Relaxed surfaces of TaAlB4 (P6/mmm)

Miller indices refer to the conventional cell with roughly a = 3.0 Å, c = 6.8 Å. A slab's termination, or an adsorbate's site, needn't be the most stable one. Unless it was free, the lattice is the bulk crystal's, which may come from another functional.

A (0001) slab with Al beyond the crystal's formula (3 Al, 8 B and 2 Ta atoms), relaxed in PBEsol:
13
Lattice="2.991 0 0 -1.4955 2.5903 0 0 0 28.4889" pbc="T T F"
Al 0 0 7.373
B 1.495 0.863 9.109
B 0 1.727 9.109
Ta 0 0 10.847
B 1.495 0.863 12.608
B 0 1.727 12.608
Al 0 0 14.244
B 1.495 0.863 15.881
B 0 1.727 15.881
Ta 0 0 17.642
B 1.495 0.863 19.38
B 0 1.727 19.38
Al 0 0 21.116

A (0001) slab (4 Al, 16 B and 4 Ta atoms), relaxed in PBEsol:
24
Lattice="2.991 0 0 0 5.1805 0 0 0 28.4889" pbc="T T F"
Al 0 0 7.539
B 0 1.719 9.129
B 0 3.461 9.129
B 1.495 0.866 9.202
B 1.495 4.314 9.202
Ta 1.495 2.59 10.829
Ta 0 0 10.879
B 1.495 0.866 12.609
B 0 1.729 12.606
B 0 3.451 12.606
B 1.495 4.314 12.609
Al 0 0 14.244
Al 1.495 2.59 14.244
B 1.495 0.866 15.88
B 0 1.729 15.883
B 0 3.451 15.883
B 1.495 4.314 15.88
Ta 0 0 17.61
Ta 1.495 2.59 17.66
B 1.495 0.866 19.287
B 1.495 4.314 19.287
B 0 1.719 19.36
B 0 3.461 19.36
Al 0 0 20.95

A (0001) slab with AlB4 beyond the crystal's formula (2 Al, 8 B and 1 Ta atoms), relaxed in PBEsol:
11
Lattice="2.991 0 0 -1.4955 2.5903 0 0 0 24.9783" pbc="T T F"
B 1.495 0.863 7.504
B 0 1.727 7.504
Al 0 0 8.968
B 1.495 0.863 10.755
B 0 1.727 10.755
Ta 0 0 12.489
B 1.495 0.863 14.223
B 0 1.727 14.223
Al 0 0 16.01
B 1.495 0.863 17.475
B 0 1.727 17.475
